Relaxed structures from a DFT study of CH3CH2CHC adsorbed on Ni/Si-terminated NiSi(010) (axes b < a < c)

They can include metastable forms and reference structures, such as a clean host or a free molecule. Learned potentials proposed many of the starting structures, and made any amorphous part.

A slab (C4H6Ni40Si40), relaxed in rev-vdW-DF2 with the first 32 atoms held:
90
Lattice="11.2008 0 0 -5.6004 10.3126 0 0 0 25" pbc="T T F"
Ni 1.742 0.04 6
Ni 7.342 0.04 6
Si -0.473 0.931 6
Si 5.128 0.931 6
Ni 1.058 2.618 6
Ni 6.659 2.618 6
Si 3.273 3.509 6
Si 8.873 3.509 6
Ni 1.742 5.196 6
Ni 7.343 5.196 6
Si -0.473 6.087 6
Si 5.128 6.087 6
Ni 1.058 7.774 6
Ni 6.659 7.774 6
Si -2.328 8.666 6
Si 3.273 8.666 6
Si 2.328 1.647 7.682
Si 7.928 1.647 7.682
Ni -1.058 2.538 7.682
Ni 4.542 2.538 7.682
Si 0.473 4.225 7.682
Si 6.073 4.225 7.682
Ni -1.742 5.117 7.682
Ni 3.858 5.117 7.682
Si -3.273 6.803 7.682
Si 2.328 6.803 7.682
Ni -1.058 7.695 7.682
Ni 4.542 7.695 7.682
Si 0.473 9.382 7.682
Si 6.073 9.382 7.682
Ni -1.742 10.273 7.682
Ni 3.858 10.273 7.682
Si 5.128 0.934 9.345
Ni 6.66 2.616 9.339
Si 3.251 3.513 9.341
Si 5.169 6.063 9.316
Ni 6.67 7.788 9.334
Si 3.243 8.697 9.316
Ni 1.745 0.054 9.351
Ni 7.34 0.053 9.375
Si -0.478 0.928 9.373
Ni 1.042 2.631 9.353
Si 8.864 3.524 9.352
Ni 1.739 5.212 9.362
Ni 7.351 5.213 9.383
Si -0.48 6.1 9.37
Ni 1.056 7.79 9.39
Si -2.338 8.674 9.353
Ni 4.561 7.693 10.853
Si 2.336 1.658 11.026
Ni 4.52 2.526 11.005
Ni -1.092 2.557 11.026
Si 0.446 4.228 11.03
Si 6.058 4.179 11.011
Ni 3.89 5.118 11.001
Si 2.403 6.813 11.031
Ni -1.101 7.709 11.05
Si 0.437 9.395 11.043
Si 6.089 9.374 11.029
Ni -1.74 10.286 11.031
Si 7.932 1.625 11.058
Ni -1.758 5.149 11.069
Si -3.319 6.841 11.092
Ni 3.895 10.248 11.09
Ni 1.766 5.224 12.537
Ni 1.098 7.814 12.518
Ni 7.359 0.028 12.582
Ni 1.738 0.115 12.573
Si -0.382 0.973 12.63
Ni 6.636 2.635 12.588
Ni 1.081 2.682 12.569
Ni 7.247 5.238 12.556
Si -0.345 6.088 12.643
Si 5.215 0.879 12.69
Si 3.227 3.489 12.671
Si 8.743 3.514 12.657
Si 5.098 6.034 12.697
Ni 6.592 7.865 12.71
Si 3.277 8.57 12.716
Si -2.445 8.676 12.673
C 4.637 7.596 13.664
C 5.503 8.01 14.674
H 4.769 10.014 14.957
H 6.17 7.255 15.118
H -3.936 10.224 15.177
C 5.348 9.25 15.507
C -4.54 9.837 16.016
H 4.719 8.967 16.375
H -3.936 9.075 16.533
H 0.879 0.353 16.715

A slab (C4H6Ni40Si40), relaxed in rev-vdW-DF2 with the first 32 atoms held:
90
Lattice="11.2008 0 0 -5.6004 10.3126 0 0 0 25" pbc="T T F"
Ni 1.742 0.04 6
Ni 7.342 0.04 6
Si -0.473 0.931 6
Si 5.128 0.931 6
Ni 1.058 2.618 6
Ni 6.659 2.618 6
Si 3.273 3.509 6
Si 8.873 3.509 6
Ni 1.742 5.196 6
Ni 7.343 5.196 6
Si -0.473 6.087 6
Si 5.128 6.087 6
Ni 1.058 7.774 6
Ni 6.659 7.774 6
Si -2.328 8.666 6
Si 3.273 8.666 6
Si 2.328 1.647 7.682
Si 7.928 1.647 7.682
Ni -1.058 2.538 7.682
Ni 4.542 2.538 7.682
Si 0.473 4.225 7.682
Si 6.073 4.225 7.682
Ni -1.742 5.117 7.682
Ni 3.858 5.117 7.682
Si -3.273 6.803 7.682
Si 2.328 6.803 7.682
Ni -1.058 7.695 7.682
Ni 4.542 7.695 7.682
Si 0.473 9.382 7.682
Si 6.073 9.382 7.682
Ni -1.742 10.273 7.682
Ni 3.858 10.273 7.682
Si 5.13 0.933 9.344
Ni 6.661 2.616 9.339
Si 3.249 3.512 9.34
Si 5.17 6.063 9.315
Ni 6.67 7.788 9.334
Si 3.243 8.697 9.316
Ni 1.745 0.053 9.352
Ni 7.341 0.053 9.375
Si -0.479 0.928 9.374
Ni 1.041 2.63 9.353
Si 8.866 3.524 9.353
Ni 1.738 5.212 9.361
Ni 7.352 5.213 9.383
Si -0.482 6.101 9.371
Ni 1.055 7.79 9.39
Si -2.337 8.672 9.354
Ni 4.561 7.692 10.852
Si 2.338 1.66 11.025
Ni 4.521 2.526 11.003
Ni -1.092 2.558 11.029
Si 0.447 4.227 11.03
Si 6.057 4.179 11.008
Ni 3.889 5.118 10.995
Si 2.403 6.813 11.03
Si 0.437 9.394 11.043
Si 6.09 9.371 11.029
Ni -1.739 10.285 11.028
Si 7.932 1.625 11.059
Ni -1.758 5.149 11.071
Si -3.318 6.843 11.094
Ni -1.103 7.709 11.055
Ni 3.896 10.248 11.094
Ni 1.768 5.224 12.536
Ni 1.099 7.814 12.518
Ni 7.358 0.027 12.583
Ni 1.741 0.116 12.568
Si -0.373 0.973 12.627
Ni 6.634 2.635 12.587
Ni 1.085 2.683 12.57
Ni 7.246 5.237 12.555
Si -0.342 6.088 12.643
Si 5.214 0.877 12.689
Si 3.232 3.491 12.672
Si 8.74 3.514 12.657
Si 5.096 6.028 12.694
Ni 6.59 7.863 12.711
Si 3.277 8.569 12.716
Si -2.445 8.679 12.682
C 4.636 7.588 13.662
C 5.508 8.001 14.668
H 4.805 10.017 14.936
H 6.167 7.241 15.116
C 5.334 9.234 15.508
H -4.883 9.65 15.779
H 3.532 8.531 16.518
C 4.535 8.901 16.777
H 5.039 8.125 17.372
H 4.422 9.795 17.408

A slab (C4H6Ni40Si40), relaxed in rev-vdW-DF2 with the first 32 atoms held:
90
Lattice="11.2008 0 0 -5.6004 10.3126 0 0 0 25" pbc="T T F"
Ni 1.742 0.04 6
Ni 7.342 0.04 6
Si -0.473 0.931 6
Si 5.128 0.931 6
Ni 1.058 2.618 6
Ni 6.659 2.618 6
Si 3.273 3.509 6
Si 8.873 3.509 6
Ni 1.742 5.196 6
Ni 7.343 5.196 6
Si -0.473 6.087 6
Si 5.128 6.087 6
Ni 1.058 7.774 6
Ni 6.659 7.774 6
Si -2.328 8.666 6
Si 3.273 8.666 6
Si 2.328 1.647 7.682
Si 7.928 1.647 7.682
Ni -1.058 2.538 7.682
Ni 4.542 2.538 7.682
Si 0.473 4.225 7.682
Si 6.073 4.225 7.682
Ni -1.742 5.117 7.682
Ni 3.858 5.117 7.682
Si -3.273 6.803 7.682
Si 2.328 6.803 7.682
Ni -1.058 7.695 7.682
Ni 4.542 7.695 7.682
Si 0.473 9.382 7.682
Si 6.073 9.382 7.682
Ni -1.742 10.273 7.682
Ni 3.858 10.273 7.682
Ni 1.748 0.057 9.343
Si 5.128 0.934 9.345
Ni 6.66 2.616 9.338
Si 3.25 3.511 9.343
Si 5.168 6.061 9.318
Ni 6.671 7.787 9.341
Si 3.242 8.697 9.316
Ni 7.34 0.055 9.372
Si -0.477 0.934 9.368
Ni 1.043 2.632 9.353
Si 8.868 3.522 9.356
Ni 1.738 5.21 9.364
Ni 7.352 5.21 9.385
Si -0.481 6.098 9.372
Ni 1.055 7.789 9.39
Si -2.336 8.675 9.353
Ni 4.562 7.693 10.849
Si 2.324 1.651 11.035
Ni 4.513 2.522 11.009
Ni -1.092 2.552 11.033
Si 0.449 4.22 11.036
Si 6.05 4.175 11.008
Ni 3.888 5.114 11.006
Si 2.402 6.81 11.027
Si 0.441 9.399 11.045
Si 6.083 9.394 11.017
Ni -1.74 10.289 11.032
Si 7.931 1.63 11.056
Ni -1.755 5.144 11.074
Si -3.31 6.836 11.09
Ni -1.097 7.713 11.052
Ni 3.896 10.258 11.08
Ni 1.769 5.224 12.539
Ni 7.244 5.23 12.548
Ni 1.105 7.817 12.515
Ni 7.365 0.035 12.586
Ni 1.719 0.112 12.59
Ni 6.637 2.637 12.589
Ni 1.072 2.672 12.582
Si -0.338 6.092 12.64
Si 5.216 0.88 12.693
Si -0.409 0.966 12.676
Si 3.22 3.482 12.675
Si 8.747 3.509 12.665
Si 5.091 6.019 12.714
Ni 6.579 7.868 12.68
Si 3.282 8.58 12.694
Si -2.453 8.686 12.661
C 4.654 7.616 13.633
C 5.556 8.128 14.576
H 5.439 9.183 14.866
H 6.497 6.288 15.2
C 6.293 7.296 15.6
H -3.933 7.757 15.827
H 4.499 6.687 16.683
C 5.457 7.187 16.885
H 5.239 8.181 17.302
H 5.997 6.609 17.648

A slab (C4H6Ni40Si40), relaxed in rev-vdW-DF2 with the first 32 atoms held:
90
Lattice="11.2008 0 0 -5.6004 10.3126 0 0 0 25" pbc="T T F"
Ni 1.742 0.04 6
Ni 7.342 0.04 6
Si -0.473 0.931 6
Si 5.128 0.931 6
Ni 1.058 2.618 6
Ni 6.659 2.618 6
Si 3.273 3.509 6
Si 8.873 3.509 6
Ni 1.742 5.196 6
Ni 7.343 5.196 6
Si -0.473 6.087 6
Si 5.128 6.087 6
Ni 1.058 7.774 6
Ni 6.659 7.774 6
Si -2.328 8.666 6
Si 3.273 8.666 6
Si 2.328 1.647 7.682
Si 7.928 1.647 7.682
Ni -1.058 2.538 7.682
Ni 4.542 2.538 7.682
Si 0.473 4.225 7.682
Si 6.073 4.225 7.682
Ni -1.742 5.117 7.682
Ni 3.858 5.117 7.682
Si -3.273 6.803 7.682
Si 2.328 6.803 7.682
Ni -1.058 7.695 7.682
Ni 4.542 7.695 7.682
Si 0.473 9.382 7.682
Si 6.073 9.382 7.682
Ni -1.742 10.273 7.682
Ni 3.858 10.273 7.682
Ni 1.748 0.056 9.345
Si 5.128 0.934 9.345
Ni 6.659 2.616 9.338
Si 3.25 3.511 9.342
Si 5.168 6.061 9.318
Ni 6.672 7.787 9.34
Si 3.243 8.697 9.317
Ni 7.34 0.054 9.372
Si -0.477 0.934 9.368
Ni 1.042 2.632 9.351
Si 8.868 3.522 9.355
Ni 1.738 5.21 9.364
Ni 7.351 5.21 9.385
Si -0.481 6.099 9.372
Ni 1.056 7.79 9.391
Si -2.335 8.675 9.354
Ni 4.564 7.694 10.851
Si 2.324 1.653 11.034
Ni 4.514 2.522 11.008
Ni -1.092 2.552 11.033
Si 0.449 4.22 11.036
Si 6.05 4.174 11.008
Ni 3.888 5.114 11.006
Si 2.405 6.811 11.028
Si 0.444 9.399 11.047
Si 6.08 9.396 11.017
Ni -1.739 10.291 11.034
Si 7.931 1.63 11.056
Ni -1.754 5.144 11.074
Si -3.311 6.833 11.088
Ni -1.096 7.712 11.055
Ni 3.895 10.258 11.079
Ni 1.77 5.223 12.538
Ni 7.244 5.229 12.547
Ni 1.109 7.817 12.517
Ni 7.368 0.035 12.588
Ni 1.715 0.117 12.588
Ni 6.639 2.638 12.59
Ni 1.07 2.672 12.581
Si -0.336 6.091 12.64
Si -2.465 8.688 12.645
Si 5.219 0.882 12.693
Si -0.414 0.967 12.679
Si 3.22 3.48 12.675
Si 8.749 3.509 12.665
Si 5.09 6.018 12.714
Ni 6.576 7.865 12.68
Si 3.288 8.581 12.699
C 4.659 7.613 13.635
C 5.558 8.104 14.595
H 5.463 9.162 14.885
H 6.365 6.218 15.253
H -2.832 7.717 15.337
C 6.26 7.252 15.624
C -3.601 7.788 16.122
H -3.679 8.846 16.416
H 5.563 7.195 16.486
H -3.254 7.215 16.994

A slab (C4H6Ni40Si40), relaxed in rev-vdW-DF2 with the first 32 atoms held:
90
Lattice="11.2008 0 0 -5.6004 10.3126 0 0 0 25" pbc="T T F"
Ni 1.742 0.04 6
Ni 7.342 0.04 6
Si -0.473 0.931 6
Si 5.128 0.931 6
Ni 1.058 2.618 6
Ni 6.659 2.618 6
Si 3.273 3.509 6
Si 8.873 3.509 6
Ni 1.742 5.196 6
Ni 7.343 5.196 6
Si -0.473 6.087 6
Si 5.128 6.087 6
Ni 1.058 7.774 6
Ni 6.659 7.774 6
Si -2.328 8.666 6
Si 3.273 8.666 6
Si 2.328 1.647 7.682
Si 7.928 1.647 7.682
Ni -1.058 2.538 7.682
Ni 4.542 2.538 7.682
Si 0.473 4.225 7.682
Si 6.073 4.225 7.682
Ni -1.742 5.117 7.682
Ni 3.858 5.117 7.682
Si -3.273 6.803 7.682
Si 2.328 6.803 7.682
Ni -1.058 7.695 7.682
Ni 4.542 7.695 7.682
Si 0.473 9.382 7.682
Si 6.073 9.382 7.682
Ni -1.742 10.273 7.682
Ni 3.858 10.273 7.682
Ni 1.748 0.057 9.343
Si 5.128 0.934 9.345
Ni 6.66 2.616 9.339
Si 3.25 3.511 9.343
Si 5.168 6.061 9.318
Ni 6.671 7.787 9.341
Si 3.242 8.697 9.316
Ni 7.339 0.055 9.372
Si -0.477 0.934 9.368
Ni 1.043 2.632 9.353
Si 8.868 3.523 9.356
Ni 1.738 5.21 9.364
Ni 7.352 5.21 9.385
Si -0.481 6.098 9.372
Ni 1.055 7.789 9.39
Si -2.336 8.675 9.353
Ni 4.562 7.694 10.849
Si 2.324 1.651 11.036
Ni 4.514 2.522 11.009
Ni -1.091 2.552 11.033
Si 0.449 4.22 11.036
Si 6.05 4.175 11.008
Ni 3.888 5.115 11.006
Si 2.402 6.81 11.027
Si 0.442 9.399 11.045
Si 6.083 9.395 11.017
Ni -1.74 10.289 11.032
Si 7.931 1.63 11.056
Ni -1.754 5.144 11.074
Si -3.309 6.836 11.09
Ni -1.097 7.713 11.051
Ni 3.896 10.258 11.08
Ni 1.769 5.224 12.539
Ni 7.244 5.23 12.548
Ni 1.105 7.817 12.516
Ni 7.365 0.035 12.586
Ni 1.719 0.113 12.59
Ni 6.637 2.637 12.589
Ni 1.072 2.673 12.581
Si -0.339 6.092 12.64
Si 5.217 0.88 12.692
Si -0.409 0.966 12.676
Si 3.22 3.482 12.675
Si 8.747 3.509 12.665
Si 5.092 6.019 12.714
Ni 6.579 7.868 12.68
Si 3.282 8.58 12.695
Si -2.453 8.686 12.661
C 4.655 7.616 13.633
C 5.558 8.129 14.576
H 5.44 9.184 14.865
H 6.508 6.293 15.196
C 6.294 7.297 15.599
H -3.936 7.763 15.835
H 4.497 6.67 16.668
C 5.451 7.175 16.879
H 5.225 8.166 17.3
H 5.99 6.596 17.642
